Relaxed structures from a DFT study of B on Al's site next to O on N's site in AlN (P63mc)

They can include metastable forms and reference structures, such as a clean host or a free molecule. Learned potentials proposed many of the starting structures, and made any amorphous part.

A periodic cell (Al149BN149O, charge +1), relaxed in r2SCAN:
300
Lattice="15.5355 0 0 -7.7677 13.4541 0 0 0 14.9367" pbc="T T T"
Al 0.006 1.805 0.001
Al 3.1 1.811 0.01
Al 6.213 1.797 0
Al 12.426 1.793 -0.001
Al -1.563 4.48 0.008
Al 1.544 4.546 0.039
Al 10.872 4.484 -0.001
Al 0.048 7.137 0.039
Al -3.095 7.176 0.001
Al -4.651 9.869 0
Al -1.542 9.853 0.01
Al -6.207 12.565 0
Al -3.104 12.559 0.002
Al 0.001 12.555 0
O 3.328 7.304 1.802
N 0.008 1.82 1.904
N 6.206 1.803 1.9
N 9.315 1.791 1.899
N 12.422 1.787 1.9
N 3.086 1.855 1.913
N -1.58 4.47 1.908
N 4.641 4.52 1.894
N 7.761 4.489 1.896
N 10.866 4.483 1.9
N -3.081 7.171 1.904
N 6.245 7.19 1.89
N 9.338 7.18 1.897
N -1.512 9.818 1.913
N 1.573 9.832 1.894
N -4.642 9.868 1.902
N 4.688 9.887 1.89
N 7.787 9.878 1.895
N 0.003 12.547 1.9
N 3.107 12.549 1.896
N -6.204 12.573 1.902
N -3.1 12.562 1.904
N 6.226 12.57 1.897
N 1.485 4.707 2.011
N 0.157 7.005 2.011
Al 1.555 0.911 2.498
Al 4.65 0.914 2.489
Al 7.761 0.893 2.488
Al 10.867 0.89 2.488
Al 13.981 0.904 2.491
Al -0.046 3.59 2.513
Al 6.206 3.596 2.484
Al 9.311 3.585 2.488
Al 12.402 3.573 2.496
Al 3.087 3.659 2.515
Al -1.576 6.238 2.513
Al 4.708 6.297 2.465
Al 7.786 6.282 2.486
Al 10.88 6.275 2.491
Al 0.051 8.917 2.515
Al -3.095 8.964 2.498
Al 3.146 9.002 2.465
Al 6.239 8.984 2.481
Al 9.335 8.974 2.489
Al -1.545 11.644 2.489
Al 1.556 11.65 2.484
Al -4.655 11.664 2.492
Al 4.672 11.675 2.486
Al 7.778 11.671 2.489
B 1.139 6.04 2.68
N 1.476 6.234 4.158
N 4.636 6.285 4.347
N 3.1 8.946 4.347
N 1.548 0.9 4.394
N 4.653 0.9 4.387
N 7.76 0.893 4.387
N 10.867 0.89 4.388
N 13.975 0.893 4.39
N -0.024 3.576 4.397
N 3.096 3.596 4.394
N 6.203 3.593 4.382
N 9.311 3.585 4.388
N 12.413 3.579 4.394
N -1.576 6.264 4.397
N 7.759 6.279 4.386
N 10.868 6.275 4.39
N -3.107 8.964 4.394
N 0.002 8.957 4.394
N 6.215 8.97 4.379
N 9.323 8.97 4.388
N 1.552 11.648 4.382
N -4.661 11.661 4.391
N -1.555 11.653 4.387
N 4.657 11.654 4.386
N 7.768 11.662 4.388
Al 3.068 7.153 4.899
Al -0.01 1.78 4.99
Al 3.103 1.792 4.981
Al 6.209 1.795 4.977
Al 9.314 1.79 4.979
Al 12.418 1.785 4.984
Al -1.579 4.471 4.997
Al 1.533 4.459 4.958
Al 4.656 4.489 4.973
Al 7.761 4.485 4.977
Al 10.862 4.481 4.984
Al -3.124 7.174 4.99
Al -0.033 7.172 4.958
Al 6.205 7.18 4.967
Al 9.315 7.176 4.98
Al -4.661 9.867 4.982
Al -1.557 9.864 4.981
Al 1.554 9.861 4.973
Al 4.66 9.857 4.967
Al 7.77 9.868 4.977
Al -6.214 12.557 4.982
Al -3.107 12.558 4.978
Al -0.002 12.553 4.977
Al 3.103 12.552 4.977
Al 6.211 12.552 4.98
N 3.072 7.156 6.809
N -0.004 1.793 6.885
N 3.102 1.798 6.879
N 6.209 1.795 6.877
N 9.316 1.792 6.878
N 12.423 1.79 6.882
N -1.563 4.48 6.887
N 1.542 4.496 6.85
N 4.654 4.488 6.867
N 7.761 4.484 6.876
N 10.869 4.483 6.882
N -3.111 7.173 6.885
N 0.003 7.161 6.85
N 6.199 7.173 6.865
N 9.316 7.175 6.879
N -4.661 9.866 6.881
N -1.553 9.861 6.879
N 1.552 9.86 6.867
N 4.65 9.856 6.865
N 7.765 9.865 6.876
N -6.215 12.558 6.881
N -3.107 12.558 6.879
N -0.002 12.553 6.877
N 3.102 12.552 6.876
N 6.21 12.554 6.879
Al 4.644 6.279 7.448
Al 3.099 8.955 7.448
Al 1.551 0.896 7.475
Al 4.657 0.898 7.471
Al 7.763 0.895 7.468
Al 10.869 0.893 7.469
Al 13.977 0.893 7.474
Al -0.007 3.586 7.47
Al 3.101 3.591 7.46
Al 6.208 3.588 7.467
Al 9.314 3.585 7.469
Al 12.418 3.583 7.477
Al -1.559 6.274 7.47
Al 1.543 6.273 7.474
Al 7.76 6.278 7.463
Al 10.869 6.277 7.474
Al -3.109 8.969 7.475
Al -0.001 8.963 7.46
Al 6.21 8.968 7.46
Al 9.32 8.969 7.469
Al -4.661 11.661 7.471
Al -1.555 11.658 7.471
Al 1.551 11.655 7.467
Al 4.656 11.654 7.463
Al 7.766 11.66 7.469
N 1.553 0.901 9.375
N 4.657 0.899 9.372
N 7.764 0.895 9.369
N 10.872 0.895 9.369
N 13.982 0.899 9.373
N 0.001 3.592 9.37
N 3.1 3.593 9.362
N 6.207 3.59 9.368
N 9.318 3.587 9.369
N 12.428 3.588 9.376
N -1.55 6.279 9.37
N 1.554 6.279 9.367
N 4.652 6.282 9.353
N 7.765 6.28 9.364
N 10.876 6.278 9.373
N -3.104 8.968 9.375
N 0.001 8.961 9.362
N 3.105 8.961 9.353
N 6.214 8.97 9.36
N 9.323 8.97 9.368
N -4.66 11.661 9.371
N -1.554 11.657 9.372
N 1.552 11.654 9.368
N 4.66 11.658 9.364
N 7.769 11.662 9.368
Al 6.212 7.177 9.948
Al 4.66 9.865 9.948
Al -0.001 1.797 9.964
Al 3.106 1.8 9.963
Al 6.211 1.794 9.959
Al 9.318 1.792 9.958
Al 12.426 1.792 9.961
Al -1.554 4.485 9.965
Al 1.552 4.485 9.965
Al 4.654 4.487 9.955
Al 7.764 4.485 9.955
Al 10.871 4.484 9.961
Al -3.105 7.174 9.964
Al -0.001 7.174 9.965
Al 3.108 7.176 9.959
Al 9.321 7.177 9.956
Al -4.659 9.867 9.96
Al -1.55 9.863 9.963
Al 1.552 9.86 9.955
Al 7.769 9.868 9.954
Al -6.213 12.559 9.96
Al -3.107 12.558 9.962
Al -0.001 12.555 9.959
Al 3.106 12.555 9.955
Al 6.214 12.557 9.956
N 0.002 1.805 11.869
N 3.107 1.808 11.869
N 6.213 1.796 11.861
N 9.319 1.793 11.858
N 12.428 1.794 11.861
N -1.549 4.488 11.872
N 1.554 4.494 11.868
N 4.655 4.488 11.863
N 7.766 4.486 11.856
N 10.874 4.485 11.861
N -3.096 7.173 11.869
N 0.008 7.172 11.868
N 3.116 7.181 11.86
N 6.219 7.178 11.851
N 9.327 7.177 11.857
N -4.653 9.868 11.861
N -1.542 9.86 11.869
N 1.553 9.86 11.863
N 4.665 9.87 11.851
N 7.774 9.87 11.855
N -6.21 12.563 11.861
N -3.103 12.56 11.865
N 0 12.556 11.861
N 3.107 12.556 11.856
N 6.218 12.562 11.857
Al 7.766 0.897 12.447
Al 10.873 0.897 12.445
Al 13.984 0.902 12.448
Al 6.214 3.589 12.445
Al 9.32 3.587 12.445
Al 12.427 3.587 12.448
Al 1.566 6.287 12.448
Al 4.672 6.283 12.441
Al 7.775 6.28 12.44
Al 10.88 6.278 12.448
Al 3.116 8.978 12.441
Al 6.222 8.974 12.438
Al 9.327 8.972 12.445
Al -4.658 11.662 12.449
Al 1.554 11.66 12.445
Al 4.665 11.666 12.44
Al 7.772 11.665 12.445
Al 1.556 0.902 12.451
Al 4.659 0.901 12.453
Al 0.006 3.597 12.464
Al 3.1 3.598 12.466
Al -1.544 6.28 12.464
Al -3.102 8.969 12.451
Al 0.005 8.959 12.466
Al -1.551 11.658 12.453
N 7.764 0.895 14.349
N 10.873 0.896 14.347
N 6.209 3.592 14.348
N 9.319 3.587 14.347
N 12.428 3.588 14.349
N 4.68 6.287 14.347
N 7.781 6.281 14.341
N 3.124 8.982 14.347
N 6.228 8.978 14.34
N 9.332 8.972 14.346
N 1.555 11.654 14.348
N 4.669 11.671 14.341
N 7.775 11.669 14.346
N 1.556 0.908 14.353
N 4.653 0.906 14.357
N 13.988 0.91 14.35
N 0.016 3.613 14.379
N 3.083 3.618 14.388
N -1.524 6.281 14.379
N 1.598 6.305 14.357
N 10.889 6.279 14.35
N 0.014 8.934 14.388
N -3.097 8.967 14.353
N -1.55 11.649 14.357
N -4.656 11.663 14.35
Al 9.319 1.793 14.935
Al 4.663 4.494 14.931
Al 7.769 4.488 14.932
Al 3.148 7.199 14.905
Al 6.24 7.187 14.926
Al 9.334 7.179 14.933
Al 1.563 9.865 14.931
Al 4.683 9.883 14.926
Al 7.783 9.875 14.931
Al 3.11 12.558 14.932
Al 6.223 12.567 14.933

A periodic cell (Al149BN149O, net moment 1 μB), relaxed in r2SCAN:
300
Lattice="15.5355 0 0 -7.7677 13.4541 0 0 0 14.9367" pbc="T T T"
Al 0.006 1.821 0.019
Al 3.102 1.814 0.011
Al 6.213 1.798 0.001
Al 9.32 1.793 0
Al 12.427 1.796 0.001
Al -1.562 4.48 0.001
Al 1.554 4.542 0.049
Al 10.876 4.483 0.001
Al 0.05 7.148 0.049
Al -3.081 7.168 0.019
Al 9.339 7.178 0.001
Al -4.647 9.867 0.005
Al -1.539 9.853 0.011
Al -6.207 12.57 0.005
Al -3.103 12.56 0.005
Al 0.002 12.555 0.001
Al 6.225 12.572 0.001
O 3.365 7.325 1.791
N 0.003 1.844 1.918
N 3.093 1.85 1.911
N 6.208 1.802 1.9
N 9.314 1.79 1.9
N 12.417 1.783 1.901
N -1.611 4.452 1.879
N 4.653 4.518 1.894
N 7.763 4.489 1.898
N 10.86 4.48 1.901
N -3.063 7.154 1.918
N 6.254 7.19 1.892
N 9.344 7.179 1.901
N -1.512 9.827 1.911
N 1.579 9.844 1.894
N -4.637 9.866 1.905
N 4.692 9.894 1.892
N 7.791 9.88 1.898
N 0.004 12.548 1.9
N -6.203 12.578 1.905
N -3.099 12.562 1.905
N 3.108 12.552 1.898
N 6.228 12.576 1.901
N 1.521 4.653 1.967
N 0.129 7.064 1.967
Al 1.547 0.928 2.497
Al 4.648 0.915 2.489
Al 7.76 0.893 2.488
Al 10.867 0.891 2.49
Al 13.989 0.92 2.492
Al 6.206 3.597 2.485
Al 9.312 3.585 2.49
Al 12.402 3.573 2.492
Al -0.032 3.671 2.534
Al 3.076 3.668 2.501
Al -1.498 6.21 2.534
Al 4.707 6.297 2.464
Al 7.791 6.282 2.488
Al 10.898 6.274 2.492
Al -3.084 8.949 2.497
Al 0.053 8.903 2.501
Al 3.146 9.001 2.464
Al 6.24 8.985 2.481
Al 9.34 8.973 2.49
Al -1.545 11.641 2.489
Al 1.558 11.649 2.485
Al -4.654 11.665 2.492
Al 4.675 11.68 2.488
Al 7.779 11.675 2.49
B 0.94 5.925 2.739
N 1.474 6.233 4.217
N 4.64 6.286 4.347
N 3.103 8.949 4.347
N 1.55 0.898 4.396
N 4.653 0.9 4.388
N 7.76 0.893 4.389
N 10.866 0.89 4.391
N 13.972 0.889 4.394
N -0.028 3.561 4.428
N 3.092 3.599 4.393
N 6.203 3.592 4.385
N 9.31 3.584 4.391
N 12.412 3.579 4.395
N -1.591 6.269 4.428
N 7.76 6.279 4.388
N 10.863 6.275 4.394
N -3.109 8.966 4.396
N 0.002 8.952 4.393
N 6.216 8.971 4.38
N 9.323 8.97 4.39
N 1.551 11.649 4.385
N -4.661 11.661 4.391
N -1.555 11.653 4.388
N 4.657 11.654 4.388
N 7.768 11.662 4.39
Al 3.051 7.144 4.888
Al -0.011 1.778 4.992
Al 3.1 1.799 4.977
Al 6.207 1.795 4.976
Al 9.314 1.79 4.979
Al 12.42 1.787 4.983
Al -1.573 4.474 4.999
Al 1.522 4.473 4.964
Al 4.649 4.49 4.967
Al 7.76 4.485 4.977
Al 10.864 4.481 4.983
Al -3.127 7.175 4.992
Al -0.027 7.155 4.964
Al 6.202 7.179 4.965
Al 9.315 7.176 4.979
Al -4.659 9.867 4.98
Al -1.553 9.858 4.977
Al 1.552 9.854 4.967
Al 4.657 9.855 4.965
Al 7.77 9.868 4.977
Al -6.213 12.559 4.98
Al -3.107 12.558 4.977
Al -0.003 12.551 4.976
Al 3.103 12.551 4.977
Al 6.211 12.552 4.979
N 3.076 7.158 6.813
N -0.005 1.784 6.892
N 3.103 1.796 6.878
N 6.21 1.795 6.877
N 9.316 1.791 6.879
N 12.422 1.789 6.884
N -1.566 4.478 6.895
N 1.544 4.489 6.866
N 4.654 4.487 6.866
N 7.76 4.484 6.877
N 10.867 4.483 6.884
N -3.118 7.177 6.892
N -0.001 7.166 6.866
N 6.2 7.173 6.865
N 9.313 7.175 6.88
N -4.662 9.867 6.882
N -1.554 9.862 6.878
N 1.552 9.86 6.866
N 4.651 9.856 6.865
N 7.765 9.865 6.877
N -6.215 12.556 6.882
N -3.107 12.557 6.879
N -0.002 12.553 6.877
N 3.103 12.552 6.877
N 6.21 12.551 6.88
Al 4.641 6.28 7.445
Al 3.098 8.952 7.445
Al 1.552 0.895 7.474
Al 4.656 0.898 7.468
Al 7.762 0.894 7.467
Al 10.869 0.892 7.468
Al 13.976 0.891 7.474
Al -0.007 3.583 7.466
Al 3.1 3.591 7.459
Al 6.207 3.589 7.465
Al 9.314 3.586 7.468
Al 12.418 3.582 7.477
Al -1.562 6.275 7.466
Al 1.543 6.273 7.468
Al 7.758 6.279 7.463
Al 10.867 6.277 7.474
Al -3.11 8.969 7.474
Al -0.001 8.962 7.459
Al 6.21 8.967 7.459
Al 9.32 8.969 7.469
Al -4.661 11.66 7.471
Al -1.555 11.657 7.469
Al 1.551 11.654 7.465
Al 4.656 11.653 7.463
Al 7.767 11.659 7.469
N 1.554 0.899 9.374
N 4.658 0.898 9.371
N 7.764 0.895 9.369
N 10.871 0.894 9.369
N 13.98 0.896 9.373
N 0 3.589 9.368
N 3.103 3.591 9.362
N 6.208 3.59 9.366
N 9.317 3.587 9.369
N 12.425 3.586 9.376
N -1.552 6.279 9.368
N 1.555 6.28 9.365
N 4.654 6.282 9.351
N 7.765 6.28 9.364
N 10.873 6.278 9.373
N -3.106 8.97 9.374
N 0 8.965 9.362
N 3.106 8.962 9.351
N 6.214 8.97 9.361
N 9.323 8.97 9.37
N -4.66 11.661 9.372
N -1.555 11.658 9.371
N 1.552 11.655 9.366
N 4.66 11.658 9.364
N 7.769 11.662 9.37
Al 6.211 7.176 9.949
Al 4.659 9.864 9.949
Al -0.001 1.797 9.961
Al 3.106 1.799 9.962
Al 6.211 1.795 9.958
Al 9.318 1.792 9.957
Al 12.426 1.791 9.96
Al -1.554 4.485 9.961
Al 1.552 4.486 9.959
Al 4.655 4.488 9.953
Al 7.764 4.485 9.955
Al 10.871 4.484 9.96
Al -3.105 7.174 9.961
Al 0 7.174 9.959
Al 3.107 7.176 9.956
Al 9.321 7.176 9.958
Al -4.658 9.867 9.962
Al -1.55 9.864 9.962
Al 1.553 9.861 9.953
Al 7.769 9.868 9.955
Al -6.213 12.56 9.962
Al -3.107 12.558 9.962
Al -0.001 12.555 9.958
Al 3.105 12.554 9.955
Al 6.214 12.557 9.958
N 0.003 1.804 11.863
N 3.107 1.804 11.865
N 6.213 1.796 11.86
N 9.32 1.793 11.858
N 12.428 1.792 11.858
N -1.55 4.487 11.864
N 1.556 4.494 11.858
N 4.658 4.489 11.858
N 7.767 4.486 11.856
N 10.873 4.486 11.858
N -3.098 7.174 11.863
N 0.009 7.174 11.858
N 3.117 7.182 11.855
N 6.22 7.179 11.851
N 9.328 7.177 11.859
N -4.653 9.868 11.863
N -1.545 9.862 11.865
N 1.555 9.863 11.858
N 4.666 9.871 11.851
N 7.774 9.871 11.856
N -6.209 12.563 11.863
N -3.103 12.56 11.864
N 0.001 12.556 11.86
N 3.108 12.556 11.856
N 6.219 12.563 11.859
Al 7.766 0.897 12.448
Al 10.874 0.897 12.447
Al 6.213 3.59 12.445
Al 9.321 3.588 12.447
Al 12.428 3.588 12.443
Al 1.565 6.286 12.45
Al 4.67 6.282 12.443
Al 7.775 6.281 12.443
Al 3.115 8.976 12.443
Al 6.221 8.974 12.441
Al 9.328 8.972 12.448
Al 1.555 11.659 12.445
Al 4.666 11.666 12.443
Al 7.773 11.666 12.448
Al 1.554 0.905 12.455
Al 4.658 0.901 12.453
Al 13.986 0.905 12.451
Al 0.007 3.598 12.461
Al 3.101 3.598 12.461
Al -1.541 6.281 12.461
Al 10.883 6.279 12.451
Al -3.101 8.966 12.455
Al 0.005 8.96 12.461
Al -4.657 11.662 12.453
Al -1.551 11.657 12.453
N 7.764 0.895 14.349
N 10.873 0.897 14.346
N 6.212 3.592 14.347
N 9.32 3.587 14.346
N 12.423 3.585 14.337
N 1.598 6.305 14.35
N 4.681 6.287 14.345
N 7.783 6.281 14.343
N 3.124 8.983 14.345
N 6.229 8.978 14.342
N 9.333 8.972 14.348
N 1.556 11.657 14.347
N 4.671 11.673 14.343
N 7.776 11.67 14.348
N 1.554 0.91 14.356
N 4.655 0.904 14.356
N 13.991 0.913 14.353
N 0.018 3.615 14.363
N 3.094 3.611 14.369
N -1.522 6.281 14.363
N 10.893 6.279 14.353
N 0.013 8.947 14.369
N -3.096 8.964 14.356
N -4.656 11.663 14.353
N -1.55 11.652 14.356
Al 4.661 4.493 14.932
Al 7.77 4.488 14.934
Al 3.141 7.196 14.915
Al 6.238 7.186 14.93
Al 1.561 9.864 14.932
Al 4.681 9.883 14.93
Al 7.784 9.876 14.935
Al 3.111 12.558 14.934

A periodic cell (Al149BN149O, charge -1), relaxed in r2SCAN:
300
Lattice="15.5355 0 0 -7.7677 13.4541 0 0 0 14.9367" pbc="T T T"
Al 0.006 1.842 0.042
Al 3.102 1.817 0.013
Al 6.212 1.798 0.002
Al 9.32 1.794 0.001
Al 12.427 1.8 0.002
Al 1.562 4.541 0.047
Al 7.77 4.488 0
Al 10.878 4.482 0.002
Al -3.063 7.158 0.042
Al 0.053 7.156 0.047
Al 9.346 7.176 0.006
Al -4.642 9.864 0.011
Al -1.537 9.852 0.013
Al 7.785 9.878 0.002
Al -6.208 12.576 0.011
Al -3.103 12.561 0.008
Al 0.002 12.554 0.002
Al 3.11 12.559 0
Al 6.227 12.58 0.006
N -1.671 4.418 1.828
O 3.381 7.335 1.788
N 3.102 1.845 1.91
N 6.21 1.802 1.901
N 9.311 1.789 1.902
N 12.406 1.773 1.901
N 0.002 1.876 1.934
N 4.67 4.517 1.893
N 7.763 4.489 1.9
N 10.845 4.477 1.901
N 1.582 4.641 1.923
N -3.036 7.138 1.934
N 0.149 7.123 1.923
N 6.258 7.191 1.895
N 9.352 7.178 1.905
N -1.513 9.838 1.91
N -4.632 9.864 1.909
N 1.585 9.86 1.893
N 4.695 9.898 1.895
N 7.794 9.882 1.901
N -6.203 12.585 1.909
N -3.098 12.563 1.907
N 0.004 12.551 1.901
N 3.107 12.553 1.9
N 6.23 12.584 1.905
Al 4.647 0.915 2.49
Al 7.759 0.893 2.49
Al 10.866 0.889 2.492
Al 13.999 0.942 2.493
Al 1.538 0.95 2.497
Al 6.209 3.598 2.487
Al 9.309 3.585 2.492
Al 12.39 3.566 2.485
Al 3.076 3.672 2.491
Al 4.705 6.295 2.465
Al 7.797 6.282 2.488
Al 10.921 6.272 2.493
Al -3.07 8.93 2.497
Al 0.056 8.902 2.491
Al 3.143 9.001 2.465
Al 6.241 8.986 2.482
Al 9.345 8.972 2.491
Al -1.545 11.64 2.49
Al -4.653 11.665 2.492
Al 1.559 11.652 2.487
Al 4.678 11.685 2.488
Al 7.781 11.681 2.491
Al -0.036 3.813 2.571
Al -1.378 6.136 2.571
B 0.798 5.843 2.76
N 1.483 6.239 4.251
N 4.644 6.287 4.348
N 3.105 8.952 4.348
N 1.552 0.894 4.4
N 4.654 0.9 4.391
N 7.759 0.893 4.391
N 10.863 0.889 4.394
N 13.969 0.885 4.398
N 3.091 3.599 4.392
N 6.204 3.591 4.388
N 9.308 3.583 4.394
N 12.409 3.578 4.396
N 7.759 6.279 4.389
N 10.857 6.275 4.398
N -3.112 8.971 4.4
N 0.001 8.952 4.392
N 6.217 8.972 4.382
N 9.322 8.971 4.393
N -4.66 11.661 4.392
N -1.555 11.654 4.391
N 1.551 11.651 4.388
N 4.656 11.654 4.389
N 7.768 11.662 4.393
N -0.032 3.54 4.475
N -1.612 6.277 4.475
Al 3.043 7.139 4.885
Al -0.011 1.771 4.996
Al 3.097 1.804 4.974
Al 6.206 1.796 4.977
Al 9.313 1.79 4.979
Al 12.421 1.789 4.982
Al -1.568 4.477 5.007
Al 1.512 4.483 4.961
Al 4.643 4.491 4.963
Al 7.759 4.486 4.978
Al 10.866 4.482 4.982
Al -0.023 7.142 4.961
Al -3.134 7.179 4.996
Al 6.201 7.178 4.964
Al 9.314 7.175 4.978
Al 1.549 9.85 4.963
Al -4.658 9.869 4.979
Al -1.551 9.854 4.974
Al 4.656 9.855 4.964
Al 7.77 9.869 4.977
Al -6.212 12.56 4.979
Al -3.107 12.558 4.976
Al -0.003 12.551 4.977
Al 3.102 12.55 4.978
Al 6.209 12.552 4.978
N 3.082 7.162 6.819
N -0.005 1.772 6.901
N 3.103 1.794 6.879
N 6.21 1.795 6.878
N 9.314 1.791 6.881
N 12.42 1.787 6.886
N -1.572 4.475 6.907
N 1.547 4.486 6.874
N 4.655 4.488 6.865
N 7.76 4.485 6.878
N 10.864 4.483 6.886
N -3.129 7.183 6.901
N -0.003 7.17 6.874
N 6.201 7.174 6.866
N 9.31 7.177 6.881
N -4.665 9.869 6.883
N -1.556 9.864 6.879
N 1.553 9.861 6.865
N 4.652 9.857 6.866
N 7.764 9.865 6.879
N 6.209 12.548 6.881
N -6.214 12.553 6.883
N -3.108 12.558 6.88
N -0.002 12.554 6.878
N 3.103 12.551 6.878
Al 4.64 6.282 7.443
Al 3.099 8.952 7.443
Al 1.552 0.893 7.474
Al 4.655 0.898 7.467
Al 7.762 0.894 7.467
Al 10.868 0.892 7.468
Al 13.975 0.889 7.474
Al -0.007 3.579 7.456
Al 3.099 3.591 7.457
Al 6.205 3.59 7.463
Al 9.313 3.586 7.468
Al 12.416 3.582 7.477
Al -1.565 6.278 7.456
Al 1.543 6.273 7.46
Al 7.757 6.28 7.463
Al 10.863 6.279 7.474
Al -3.112 8.972 7.474
Al -0.002 8.962 7.457
Al 6.209 8.967 7.459
Al 9.319 8.97 7.469
Al -4.662 11.66 7.471
Al -1.556 11.656 7.467
Al 1.55 11.653 7.463
Al 4.656 11.652 7.463
Al 7.766 11.66 7.469
N 1.556 0.896 9.374
N 4.658 0.897 9.37
N 7.763 0.895 9.369
N 10.869 0.893 9.368
N 13.978 0.894 9.373
N 0 3.587 9.363
N 3.107 3.589 9.36
N 6.209 3.589 9.365
N 9.314 3.586 9.368
N 12.42 3.584 9.377
N -1.555 6.28 9.363
N 1.556 6.281 9.36
N 4.656 6.282 9.35
N 7.764 6.281 9.366
N 10.869 6.278 9.373
N -3.107 8.973 9.374
N 0 8.97 9.36
N 3.107 8.965 9.35
N 6.214 8.971 9.362
N 9.322 8.971 9.372
N -4.66 11.661 9.374
N -1.555 11.66 9.37
N 1.552 11.657 9.365
N 4.66 11.658 9.366
N 7.769 11.662 9.372
Al 1.551 4.486 9.95
Al -0.001 7.175 9.95
Al -0.001 1.797 9.957
Al 3.106 1.798 9.961
Al 6.21 1.795 9.958
Al 9.318 1.793 9.957
Al 12.425 1.789 9.958
Al -1.554 4.486 9.951
Al 4.655 4.488 9.951
Al 7.763 4.486 9.955
Al 10.868 4.486 9.958
Al -3.106 7.175 9.957
Al 3.106 7.176 9.951
Al 6.211 7.176 9.95
Al 9.321 7.176 9.961
Al -4.658 9.868 9.965
Al -1.552 9.864 9.961
Al 1.553 9.861 9.951
Al 4.659 9.864 9.95
Al 7.769 9.868 9.958
Al -6.213 12.56 9.965
Al -3.107 12.558 9.963
Al -0.002 12.555 9.958
Al 3.105 12.554 9.955
Al 6.214 12.558 9.961
N 1.558 4.494 11.846
N 0.009 7.177 11.846
N 3.12 7.184 11.849
N 0.003 1.803 11.856
N 3.107 1.801 11.861
N 6.213 1.796 11.859
N 9.319 1.794 11.857
N 12.428 1.788 11.853
N -1.552 4.487 11.852
N 4.661 4.491 11.853
N 7.766 4.487 11.855
N 10.869 4.489 11.853
N -3.099 7.175 11.856
N 6.221 7.18 11.853
N 9.329 7.178 11.861
N -4.653 9.868 11.866
N -1.548 9.864 11.861
N 1.558 9.865 11.853
N 4.667 9.872 11.853
N 7.775 9.871 11.859
N -6.209 12.564 11.866
N -3.104 12.56 11.864
N 0 12.556 11.859
N 3.108 12.556 11.855
N 6.219 12.564 11.861
Al 7.766 0.897 12.449
Al 10.875 0.898 12.448
Al 6.213 3.591 12.446
Al 9.321 3.589 12.448
Al 12.425 3.587 12.432
Al 1.564 6.286 12.442
Al 4.668 6.283 12.444
Al 7.776 6.281 12.447
Al 3.114 8.975 12.444
Al 6.222 8.975 12.444
Al 1.555 11.658 12.446
Al 4.666 11.668 12.447
Al 1.551 0.909 12.46
Al 4.657 0.902 12.454
Al 13.989 0.909 12.455
Al 0.008 3.6 12.454
Al 3.102 3.598 12.454
Al -1.54 6.281 12.454
Al 10.888 6.28 12.455
Al -3.099 8.963 12.46
Al 0.005 8.961 12.454
Al 9.329 8.972 12.453
Al -4.658 11.663 12.457
Al -1.552 11.656 12.454
Al 7.773 11.667 12.453
N 7.764 0.896 14.349
N 10.872 0.896 14.345
N 0.019 3.619 14.345
N 6.215 3.592 14.346
N 9.318 3.587 14.345
N 12.41 3.578 14.314
N -1.518 6.281 14.345
N 1.598 6.305 14.33
N 4.681 6.288 14.345
N 7.786 6.283 14.346
N 3.124 8.984 14.345
N 6.23 8.979 14.344
N 1.557 11.66 14.346
N 4.672 11.675 14.346
N 1.551 0.915 14.359
N 4.656 0.903 14.355
N 13.993 0.918 14.355
N 3.104 3.605 14.352
N 10.898 6.279 14.355
N -3.093 8.96 14.359
N 0.013 8.959 14.352
N 9.334 8.973 14.352
N -4.657 11.663 14.357
N -1.551 11.655 14.355
N 7.776 11.671 14.352
Al -1.571 4.476 14.921
Al 4.66 4.492 14.934
Al 3.132 7.191 14.921
Al 6.237 7.186 14.934
Al 1.559 9.863 14.934
Al 4.68 9.883 14.934
